Relaxed structures from a DFT study of Bi(OtBu)3 adsorbed on α-cristobalite SiO2(101) with 4.9 single silanols per nm²

They can include metastable forms and reference structures, such as a clean host or a free molecule. Learned potentials proposed many of the starting structures, and made any amorphous part.

A slab (BiC12H43O67Si32), relaxed in r2SCAN+rVV10 with the first 40 atoms held:
155
Lattice="12.8567 0 0 -2.0524 12.6918 0 0 0 32" pbc="T T F"
H 7.08 2.814 5
H 3.353 5.987 5
H -0.375 9.16 5
H 8.755 12.333 5
H 1.73 0.184 5.474
H 10.859 3.357 5.474
H 7.132 6.53 5.474
H 3.405 9.703 5.474
O 5.86 1.102 6.332
O 2.133 4.275 6.332
O 11.262 7.448 6.332
O 7.535 10.621 6.332
Si 6.589 2.542 6.355
Si 2.862 5.715 6.355
Si -0.866 8.888 6.355
Si 8.264 12.061 6.355
Si 2.254 0.294 6.843
O 9.267 0.518 6.773
Si 11.383 3.467 6.843
O 5.539 3.691 6.773
Si 7.656 6.64 6.843
O 1.812 6.864 6.773
Si 3.929 9.813 6.843
O 10.941 10.037 6.773
O 0 2.816 6.898
O 9.129 5.989 6.898
O 5.402 9.162 6.898
O 1.675 12.335 6.898
Si 5.232 0.017 7.345
O 2.383 1.84 7.29
Si 1.505 3.19 7.345
O 11.512 5.013 7.29
Si 10.634 6.363 7.345
O 7.785 8.186 7.29
Si 6.907 9.536 7.345
O 4.058 11.358 7.29
O 7.806 2.577 7.414
O 4.078 5.75 7.414
O 0.351 8.923 7.414
O 9.48 12.096 7.414
Si 1.65 8.069 7.847
Si 9.104 1.718 7.851
O 10.408 2.672 7.864
Si 5.38 4.892 7.851
O 6.679 5.85 7.864
O 2.955 9.018 7.866
Si 10.777 11.238 7.854
O -0.774 12.19 7.863
O 5.294 0.638 8.825
O 1.515 3.816 8.839
O 10.664 7.005 8.821
O 6.915 10.17 8.83
O 8.894 1.141 9.342
O 1.442 7.508 9.348
O 5.203 4.316 9.351
O 10.567 10.669 9.351
O 9.234 5.316 10.233
Si 4.632 0.393 10.266
O 0.132 2.136 10.304
Si 0.889 3.564 10.305
Si 10.009 6.738 10.265
O 5.501 8.517 10.289
Si 6.282 9.94 10.295
O 1.757 11.69 10.257
O 3.623 1.622 10.547
O 8.979 7.928 10.614
O -0.129 4.759 10.685
O 5.268 11.14 10.656
Si 9.421 1.33 10.862
Si 5.696 4.519 10.88
Si 1.947 7.713 10.868
Si 11.073 10.843 10.88
O 10.883 0.676 11.027
O -0.306 10.214 11.048
O 7.168 3.912 11.125
O 3.408 7.059 11.075
O 9.558 2.896 11.241
O 5.789 6.082 11.275
O 2.071 9.265 11.293
O -1.658 12.397 11.304
O 5.774 0.409 11.402
Si 12.402 1.081 11.393
O 2.073 3.567 11.419
Si 8.723 4.268 11.365
O 11.177 6.752 11.381
Si 4.944 7.456 11.376
O 7.464 9.937 11.396
Si 1.219 10.637 11.37
Si 3.405 2.684 11.738
O 8.383 0.582 11.843
O 4.645 3.736 11.836
Si -0.355 5.921 11.796
O 0.925 6.922 11.843
Si 8.768 9.055 11.763
O 10.052 10.036 11.841
Si 5.062 12.277 11.803
O 8.943 4.944 12.835
O 12.446 1.711 12.881
O 5.009 8.066 12.878
O 1.452 11.248 12.859
H 1.241 12.178 13.02
O 3.215 1.857 13.11
H 0.28 2.322 13.164
H 9.826 4.843 13.215
O -0.589 5.263 13.249
H 5.87 8.315 13.234
O 8.441 8.336 13.184
H 8.715 7.417 13.285
O 4.903 11.638 13.278
H 4.064 11.206 13.465
H 2.692 2.3 13.838
H 2.209 8.322 13.861
H -0.114 5.672 14.02
H -0.298 8.248 14.015
H 5.891 5.954 14.202
Bi 2.704 5.212 14.305
H 5.17 3.582 14.429
O 1.821 3.332 14.757
H 0.849 0.911 15.024
H 12.064 2.88 15.036
C 2.252 8.345 14.952
O 1.055 6.215 15.107
C -0.242 8.213 15.106
H 2.231 9.395 15.25
C 6.133 5.99 15.268
H 3.203 7.924 15.29
H 7.186 5.72 15.374
C 5.387 3.618 15.502
H -1.087 7.633 15.484
H -0.333 9.235 15.479
H 6.411 3.258 15.624
H 5.993 7.014 15.62
C 1.074 7.594 15.561
H 2.379 1.045 15.92
C 1.322 1.321 15.918
C -0.301 3.239 15.939
C 1.17 2.838 15.966
H 4.717 2.925 16.013
H -0.395 4.324 15.988
O 3.873 5.479 15.993
C 5.243 5.033 16.056
H 0.848 0.868 16.79
H 12.042 2.808 16.802
C 1.181 7.568 17.08
C 1.834 3.396 17.216
H 2.889 3.125 17.257
H 1.759 4.483 17.251
H 2.116 7.091 17.378
C 5.603 5.066 17.537
H 0.349 7.005 17.505
H 1.158 8.581 17.486
H 6.64 4.761 17.689
H 5.473 6.075 17.93
H 1.339 2.989 18.101
H 4.953 4.392 18.097

A slab (BiC12H43O67Si32), relaxed in r2SCAN+rVV10 with the first 40 atoms held:
155
Lattice="12.8567 0 0 -2.0524 12.6918 0 0 0 32" pbc="T T F"
H 7.08 2.814 5
H 3.353 5.987 5
H -0.375 9.16 5
H 8.755 12.333 5
H 1.73 0.184 5.474
H 10.859 3.357 5.474
H 7.132 6.53 5.474
H 3.405 9.703 5.474
O 5.86 1.102 6.332
O 2.133 4.275 6.332
O 11.262 7.448 6.332
O 7.535 10.621 6.332
Si 6.589 2.542 6.355
Si 2.862 5.715 6.355
Si -0.866 8.888 6.355
Si 8.264 12.061 6.355
Si 2.254 0.294 6.843
O 9.267 0.518 6.773
Si 11.383 3.467 6.843
O 5.539 3.691 6.773
Si 7.656 6.64 6.843
O 1.812 6.864 6.773
Si 3.929 9.813 6.843
O 10.941 10.037 6.773
O 0 2.816 6.898
O 9.129 5.989 6.898
O 5.402 9.162 6.898
O 1.675 12.335 6.898
Si 5.232 0.017 7.345
O 2.383 1.84 7.29
Si 1.505 3.19 7.345
O 11.512 5.013 7.29
Si 10.634 6.363 7.345
O 7.785 8.186 7.29
Si 6.907 9.536 7.345
O 4.058 11.358 7.29
O 7.806 2.577 7.414
O 4.078 5.75 7.414
O 0.351 8.923 7.414
O 9.48 12.096 7.414
Si 5.379 4.895 7.839
Si 9.105 1.718 7.851
O 10.407 2.675 7.863
O 6.68 5.849 7.864
Si 1.65 8.063 7.85
O 2.952 9.019 7.864
Si 10.78 11.237 7.856
O -0.775 12.195 7.863
O 5.244 0.668 8.821
O 1.537 3.817 8.831
O 10.659 6.989 8.831
O 6.906 10.181 8.828
O 8.913 1.144 9.348
O 5.192 4.298 9.326
O 1.458 7.464 9.336
O 10.601 10.667 9.357
Si 4.599 0.435 10.278
O 0.035 2.214 10.28
Si 0.863 3.605 10.274
O 9.194 5.389 10.32
Si 10.012 6.784 10.289
O 5.508 8.544 10.312
Si 6.281 9.964 10.299
O 1.775 11.707 10.274
O 3.572 1.642 10.615
O -0.12 4.842 10.591
O 9.015 8.01 10.606
O 5.265 11.166 10.663
Si 5.708 4.539 10.834
Si 9.409 1.367 10.873
Si 1.978 7.682 10.855
Si 11.095 10.882 10.889
O 10.867 0.717 11.104
O 7.152 3.863 11.092
O 3.444 7.04 11.06
O -0.289 10.266 11.115
O 9.556 2.935 11.234
O 5.851 6.098 11.198
O 2.104 9.254 11.189
O -1.652 12.451 11.255
O 5.778 0.488 11.382
Si 12.407 1.122 11.383
O 2.018 3.587 11.412
Si 8.692 4.292 11.398
O 11.183 6.797 11.405
Si 4.971 7.449 11.381
O 7.471 9.996 11.392
Si 1.262 10.619 11.37
Si 3.378 2.787 11.742
O 8.345 0.64 11.848
O 4.64 3.801 11.807
Si -0.339 5.95 11.758
O 0.94 6.929 11.841
Si 8.778 9.121 11.763
Si 5.038 12.304 11.791
O 10.055 10.11 11.858
O -0.157 1.693 12.877
O 8.89 4.926 12.876
O 5.075 8.005 12.895
O 1.477 11.221 12.864
H -0.267 2.633 13.054
O 3.355 2.163 13.245
O -0.543 5.193 13.183
H 5.931 8.323 13.203
O 8.434 8.392 13.176
H 2.396 11.257 13.162
O 4.761 11.607 13.215
H 8.76 7.496 13.31
H 2.656 1.542 13.475
H 11.399 5.133 13.482
H 8.67 4.267 13.603
H 4.573 12.184 14.002
H 10.766 3.142 14.11
H 9.759 0.857 14.246
H 3.88 4.83 14.168
H 6.301 5.438 14.154
Bi 6.174 2.494 14.278
O 8.232 3.007 14.55
H 1.48 12.689 15.039
O 6.155 0.592 15.187
C 10.502 3.322 15.153
C 3.816 5.118 15.22
C 6.257 5.674 15.224
C 9.473 1.055 15.28
H 10.35 4.393 15.314
H 3.533 6.173 15.254
H 6.07 6.747 15.297
H 3.114 10.816 15.302
H 8.571 0.486 15.507
C 9.232 2.547 15.483
H 3.031 4.525 15.692
H 7.229 5.449 15.666
H 11.334 2.996 15.78
H 10.278 0.706 15.931
O 5.45 3.48 15.948
C 5.15 4.889 15.925
C 3.857 0.423 15.991
H 3.72 1.507 15.977
C 3.465 11.254 16.238
C 5.316 0.074 16.255
H 4.522 11.01 16.357
H 3.222 0.011 16.777
C 8.784 2.852 16.906
H 8.637 3.926 17.037
H 7.841 2.354 17.127
H 2.907 10.794 17.056
C 5.063 5.298 17.391
H 4.814 6.357 17.483
C 5.777 0.65 17.587
H 5.665 1.734 17.593
H 9.532 2.514 17.626
H 6.823 0.394 17.767
H 4.293 4.713 17.895
H 6.017 5.115 17.888
H 5.18 0.232 18.401

A slab (BiC12H43O67Si32), relaxed in r2SCAN+rVV10 with the first 40 atoms held:
155
Lattice="12.8567 0 0 -2.0524 12.6918 0 0 0 32" pbc="T T F"
H 7.08 2.814 5
H 3.353 5.987 5
H -0.375 9.16 5
H 8.755 12.333 5
H 1.73 0.184 5.474
H 10.859 3.357 5.474
H 7.132 6.53 5.474
H 3.405 9.703 5.474
O 5.86 1.102 6.332
O 2.133 4.275 6.332
O 11.262 7.448 6.332
O 7.535 10.621 6.332
Si 6.589 2.542 6.355
Si 2.862 5.715 6.355
Si -0.866 8.888 6.355
Si 8.264 12.061 6.355
Si 2.254 0.294 6.843
O 9.267 0.518 6.773
Si 11.383 3.467 6.843
O 5.539 3.691 6.773
Si 7.656 6.64 6.843
O 1.812 6.864 6.773
Si 3.929 9.813 6.843
O 10.941 10.037 6.773
O 0 2.816 6.898
O 9.129 5.989 6.898
O 5.402 9.162 6.898
O 1.675 12.335 6.898
Si 5.232 0.017 7.345
O 2.383 1.84 7.29
Si 1.505 3.19 7.345
O 11.512 5.013 7.29
Si 10.634 6.363 7.345
O 7.785 8.186 7.29
Si 6.907 9.536 7.345
O 4.058 11.358 7.29
O 7.806 2.577 7.414
O 4.078 5.75 7.414
O 0.351 8.923 7.414
O 9.48 12.096 7.414
Si 9.107 1.722 7.839
Si 5.377 4.89 7.85
O 10.408 2.675 7.865
O 6.679 5.846 7.864
Si 1.651 8.064 7.856
O 2.952 9.022 7.863
Si 10.779 11.238 7.852
O -0.775 12.194 7.863
O 5.268 0.642 8.831
O 1.533 3.814 8.831
O 10.636 7.005 8.829
O 6.92 10.186 8.821
O 8.916 1.128 9.327
O 5.182 4.292 9.336
O 1.472 7.497 9.359
O 10.584 10.669 9.35
Si 4.597 0.426 10.276
O 0.072 2.206 10.314
Si 0.887 3.604 10.289
O 9.237 5.365 10.31
Si 10.013 6.784 10.301
O 5.508 8.529 10.274
Si 6.279 9.95 10.278
O 1.719 11.725 10.28
O 3.613 1.661 10.595
O -0.113 4.827 10.607
O 5.251 11.155 10.618
O 8.998 7.986 10.666
Si 9.436 1.363 10.835
Si 5.706 4.507 10.854
Si 1.966 7.707 10.891
Si 11.084 10.885 10.876
O 10.881 0.687 11.083
O 7.17 3.861 11.05
O 3.44 7.093 11.115
O -0.313 10.235 11.093
O 9.578 2.922 11.206
O 5.832 6.078 11.193
O -1.626 12.451 11.249
O 2.073 9.275 11.266
O 5.752 0.408 11.414
Si 12.418 1.118 11.397
O 2.056 3.614 11.407
Si 8.696 4.273 11.379
O 11.201 6.809 11.397
Si 4.992 7.444 11.371
O 7.459 10.001 11.381
Si 1.224 10.639 11.383
Si 5.059 12.299 11.746
O 8.372 0.622 11.81
Si 3.393 2.77 11.759
O 4.669 3.754 11.84
Si -0.346 5.937 11.766
Si 8.77 9.125 11.793
O 0.927 6.93 11.857
O 10.025 10.153 11.852
O -0.254 1.766 12.871
O 8.785 4.834 12.892
O 5.205 8.048 12.865
O 1.503 11.217 12.877
H 1.398 12.16 13.047
O 3.195 2.011 13.184
O -0.672 5.204 13.18
H 9.63 5.178 13.203
H 6.123 8.083 13.165
O 8.491 8.429 13.217
O 5.039 11.673 13.248
H -0.398 4.286 13.282
H 2.288 1.975 13.506
H 4.348 11.043 13.476
H 12.388 1.114 13.606
H 8.311 9.008 14.004
H 7.567 1.638 14.181
H 9.984 2.267 14.154
H -0.409 12.688 14.154
H -1.416 10.409 14.33
Bi 7.858 12.014 14.284
O 9.906 12.559 14.576
H 5.233 9.49 15.075
C 1.368 0.203 15.189
C 7.507 1.921 15.235
C 9.942 2.502 15.225
O 7.851 10.111 15.187
H 1.209 1.277 15.319
H 7.212 2.972 15.277
H 9.74 3.573 15.297
H 6.89 7.632 15.32
C -1.708 10.629 15.359
C -1.956 12.124 15.527
H 10.246 10.063 15.591
H 6.732 1.316 15.709
H 10.918 2.291 15.663
H 0.141 12.59 15.834
O 9.161 0.297 15.948
C 8.847 1.704 15.93
C 5.566 9.919 16.022
H -0.907 10.296 16.022
H 5.418 11.001 16.009
C 7.25 8.076 16.25
C 7.032 9.586 16.267
H 8.311 7.844 16.355
H 4.946 9.502 16.818
C 10.442 12.46 16.94
H 12.35 0.845 17.047
H 6.709 7.612 17.077
H 9.498 11.967 17.166
C 8.767 2.108 17.398
H 8.511 3.165 17.495
C 7.506 10.168 17.592
H 7.373 11.25 17.602
H -1.67 12.137 17.672
H 8.559 9.932 17.753
H 8.003 1.515 17.905
H 9.725 1.93 17.889
H 6.931 9.739 18.416

A slab (BiC12H43O67Si32), relaxed in r2SCAN+rVV10 with the first 40 atoms held:
155
Lattice="12.8567 0 0 -2.0524 12.6918 0 0 0 32" pbc="T T F"
H 7.08 2.814 5
H 3.353 5.987 5
H -0.375 9.16 5
H 8.755 12.333 5
H 1.73 0.184 5.474
H 10.859 3.357 5.474
H 7.132 6.53 5.474
H 3.405 9.703 5.474
O 5.86 1.102 6.332
O 2.133 4.275 6.332
O 11.262 7.448 6.332
O 7.535 10.621 6.332
Si 6.589 2.542 6.355
Si 2.862 5.715 6.355
Si -0.866 8.888 6.355
Si 8.264 12.061 6.355
Si 2.254 0.294 6.843
O 9.267 0.518 6.773
Si 11.383 3.467 6.843
O 5.539 3.691 6.773
Si 7.656 6.64 6.843
O 1.812 6.864 6.773
Si 3.929 9.813 6.843
O 10.941 10.037 6.773
O 0 2.816 6.898
O 9.129 5.989 6.898
O 5.402 9.162 6.898
O 1.675 12.335 6.898
Si 5.232 0.017 7.345
O 2.383 1.84 7.29
Si 1.505 3.19 7.345
O 11.512 5.013 7.29
Si 10.634 6.363 7.345
O 7.785 8.186 7.29
Si 6.907 9.536 7.345
O 4.058 11.358 7.29
O 7.806 2.577 7.414
O 4.078 5.75 7.414
O 0.351 8.923 7.414
O 9.48 12.096 7.414
Si 5.377 4.894 7.841
Si 9.106 1.72 7.85
O 10.408 2.674 7.865
O 6.681 5.846 7.865
Si 1.652 8.067 7.851
O 2.955 9.023 7.863
Si 10.776 11.236 7.852
O -0.775 12.189 7.865
O 5.257 0.651 8.829
O 1.514 3.81 8.838
O 10.67 6.965 8.84
O 6.937 10.182 8.823
O 5.161 4.305 9.325
O 10.553 10.653 9.341
O 8.914 1.152 9.351
O 1.477 7.508 9.354
O 5.589 8.448 10.242
O 1.774 11.648 10.235
Si 4.612 0.369 10.276
O 0.116 2.127 10.29
Si 0.891 3.551 10.304
O 9.256 5.31 10.328
Si 10.054 6.717 10.307
Si 6.323 9.888 10.28
O 9.031 7.923 10.636
O 3.58 1.546 10.66
O -0.117 4.752 10.687
O 5.264 11.053 10.654
Si 5.707 4.475 10.833
Si 9.428 1.33 10.875
Si 2.003 7.695 10.875
Si 11.091 10.818 10.859
O 7.166 3.801 10.987
O -0.294 10.175 10.994
O 10.888 0.676 11.073
O 3.478 7.068 11.056
O 9.545 2.876 11.322
O 5.852 6.028 11.252
O 2.109 9.252 11.3
Si 1.224 10.599 11.347
O -1.627 12.379 11.261
O 5.792 0.36 11.387
Si 12.426 1.055 11.38
O 2.073 3.537 11.408
Si 8.673 4.242 11.393
O 11.224 6.737 11.419
Si 5.021 7.412 11.358
O 7.499 9.933 11.385
O 8.374 0.55 11.829
Si 3.406 2.703 11.784
O 4.683 3.697 11.804
Si -0.288 5.915 11.814
O 0.982 6.905 11.834
Si 8.799 9.052 11.771
Si 5.077 12.215 11.757
O 10.078 10.039 11.852
O 5.169 8.073 12.835
O 1.409 11.229 12.834
O 12.527 1.669 12.88
O 8.756 4.918 12.862
H 1.12 12.133 13.002
H 0.537 1.933 13.207
O 3.241 2.005 13.235
H 6.066 8.163 13.184
O 8.436 8.341 13.19
O -0.385 5.32 13.311
H 8.774 7.449 13.333
O 4.944 11.622 13.267
H 4.394 10.839 13.38
H 11.698 4.798 13.542
H 8.544 4.32 13.623
H 3.745 2.501 13.948
H 3.474 5.218 13.877
H 10.709 3.222 14.022
H 5.984 5.504 14.004
H 9.719 0.978 14.287
Bi 6.515 1.865 14.505
O 8.192 3.107 14.828
O 4.926 3.215 14.798
C 3.433 5.049 14.955
H 2.667 12.317 15.003
C 10.53 3.478 15.069
C 5.903 5.42 15.09
H 2.611 4.362 15.169
H 10.329 4.547 15.172
C 9.614 1.183 15.355
H 3.213 6.003 15.438
C 4.757 4.485 15.462
H 6.849 5.047 15.485
H 5.722 6.418 15.495
C 9.35 2.668 15.59
H 11.433 3.24 15.634
H 8.81 0.57 15.77
H 10.542 0.879 15.843
H 4.816 11.286 15.861
H 3.879 0.85 15.99
C 2.395 12.609 16.024
H 1.743 11.823 16.408
O 6.508 1.168 16.455
C 5.687 0.077 16.902
C 4.475 11.495 16.877
C 4.715 4.247 16.966
C 9.106 2.971 17.064
H 3.887 3.582 17.218
H 8.914 4.037 17.197
H 3.902 10.638 17.236
H 5.643 3.782 17.303
H 8.247 2.407 17.427
H 4.578 5.189 17.502
H 5.353 11.616 17.514
H 9.983 2.703 17.658
C 5.277 0.422 18.33
H 4.679 1.334 18.34
H 2.641 12.305 18.773
H 6.166 0.587 18.941

A slab (H16O64Si32), relaxed in r2SCAN+rVV10 with the first 40 atoms held:
112
Lattice="12.8567 0 0 -2.0524 12.6918 0 0 0 25" pbc="T T F"
H 7.08 2.814 5
H 3.353 5.987 5
H -0.375 9.16 5
H 8.755 12.333 5
H 1.73 0.184 5.474
H 10.859 3.357 5.474
H 7.132 6.53 5.474
H 3.405 9.703 5.474
O 5.86 1.102 6.332
O 2.133 4.275 6.332
O 11.262 7.448 6.332
O 7.535 10.621 6.332
Si 6.589 2.542 6.355
Si 2.862 5.715 6.355
Si -0.866 8.888 6.355
Si 8.264 12.061 6.355
Si 2.254 0.294 6.843
O 9.267 0.518 6.773
Si 11.383 3.467 6.843
O 5.539 3.691 6.773
Si 7.656 6.64 6.843
O 1.812 6.864 6.773
Si 3.929 9.813 6.843
O 10.941 10.037 6.773
O 0 2.816 6.898
O 9.129 5.989 6.898
O 5.402 9.162 6.898
O 1.675 12.335 6.898
Si 5.232 0.017 7.345
O 2.383 1.84 7.29
Si 1.505 3.19 7.345
O 11.512 5.013 7.29
Si 10.634 6.363 7.345
O 7.785 8.186 7.29
Si 6.907 9.536 7.345
O 4.058 11.358 7.29
O 7.806 2.577 7.414
O 4.078 5.75 7.414
O 0.351 8.923 7.414
O 9.48 12.096 7.414
Si 9.106 1.72 7.849
O 10.409 2.674 7.864
Si 5.379 4.893 7.85
O 6.68 5.848 7.863
Si 1.649 8.065 7.855
O 2.953 9.019 7.864
Si 10.777 11.238 7.851
O -0.774 12.19 7.865
O 5.259 0.637 8.834
O 1.543 3.814 8.833
O 10.67 7.013 8.818
O 6.911 10.176 8.826
O 8.909 1.149 9.345
O 5.2 4.311 9.348
O 10.549 10.681 9.35
O 1.447 7.498 9.355
O 0.114 2.112 10.233
O 9.227 5.329 10.21
Si 4.615 0.385 10.287
Si 0.885 3.536 10.275
Si 10.006 6.749 10.258
O 5.477 8.528 10.277
Si 6.267 9.942 10.287
O 1.757 11.671 10.281
O 3.591 1.596 10.617
O -0.142 4.731 10.623
O 8.984 7.944 10.607
O 5.262 11.153 10.645
Si 9.414 1.358 10.868
Si 5.701 4.538 10.872
Si 1.935 7.673 10.892
Si 11.064 10.836 10.876
O -0.322 10.2 11.022
O 10.88 0.715 11.071
O 7.169 3.918 11.117
O 3.411 7.056 11.09
O 9.561 2.924 11.243
O 5.806 6.1 11.243
O 2.04 9.229 11.315
O -1.653 12.394 11.312
O 5.767 0.406 11.416
Si 12.417 1.082 11.361
O 2.039 3.533 11.414
Si 8.717 4.295 11.355
O 11.172 6.747 11.379
Si 4.944 7.463 11.382
O 7.453 9.947 11.384
Si 1.202 10.604 11.375
Si 3.404 2.734 11.748
O 8.367 0.614 11.838
O 4.654 3.752 11.831
Si -0.376 5.873 11.75
O 0.901 6.858 11.835
Si 8.753 9.065 11.757
O 10.036 10.049 11.843
Si 5.067 12.282 11.8
O -0.274 1.797 12.822
O 8.934 4.989 12.815
O 5.072 8.089 12.871
O 1.399 11.206 12.871
H 1.212 12.137 13.025
O 3.194 1.98 13.187
H 9.837 4.957 13.161
O -0.738 5.157 13.169
H 5.959 8.268 13.206
O 8.411 8.344 13.172
H 0.548 1.623 13.291
H -0.412 4.259 13.299
H 8.704 7.434 13.29
O 4.955 11.645 13.278
H 4.268 10.991 13.433
H 3.809 2.2 13.89

The free adsorbate (BiC12H27O3), relaxed in r2SCAN+rVV10:
43
BiC12H27O3
Bi 0.107 -0.074 -1.604
C -2.763 2.941 -0.578
C -1.383 2.343 -0.324
C -0.322 3.122 -1.099
C -1.06 2.345 1.168
O -1.463 0.983 -0.778
H -3.522 2.35 -0.063
H -2.814 3.969 -0.212
H -2.989 2.936 -1.645
H -0.316 4.173 -0.804
H 0.676 2.721 -0.893
H -0.521 3.077 -2.173
H -1.031 3.365 1.558
H -1.826 1.79 1.712
H -0.095 1.868 1.34
C 3.487 0.82 -0.852
C 2.7 -0.093 0.089
C 3.153 0.124 1.53
C 2.89 -1.557 -0.304
O 1.317 0.262 0.066
H 3.17 0.676 -1.89
H 3.324 1.864 -0.583
H 4.559 0.613 -0.804
H 2.99 1.163 1.819
H 4.213 -0.111 1.648
H 2.574 -0.513 2.2
H 2.271 -2.2 0.323
H 3.934 -1.86 -0.2
H 2.602 -1.729 -1.347
C -1.299 -3.893 -0.027
C -1.474 -2.379 -0.08
C -2.915 -2.019 -0.433
C -1.072 -1.752 1.25
O -0.61 -1.941 -1.143
H -1.555 -4.335 -0.991
H -1.943 -4.328 0.74
H -0.262 -4.143 0.204
H -3.179 -2.452 -1.4
H -3.027 -0.936 -0.489
H -3.606 -2.406 0.319
H -1.183 -0.668 1.214
H -0.032 -1.983 1.483
H -1.704 -2.137 2.054
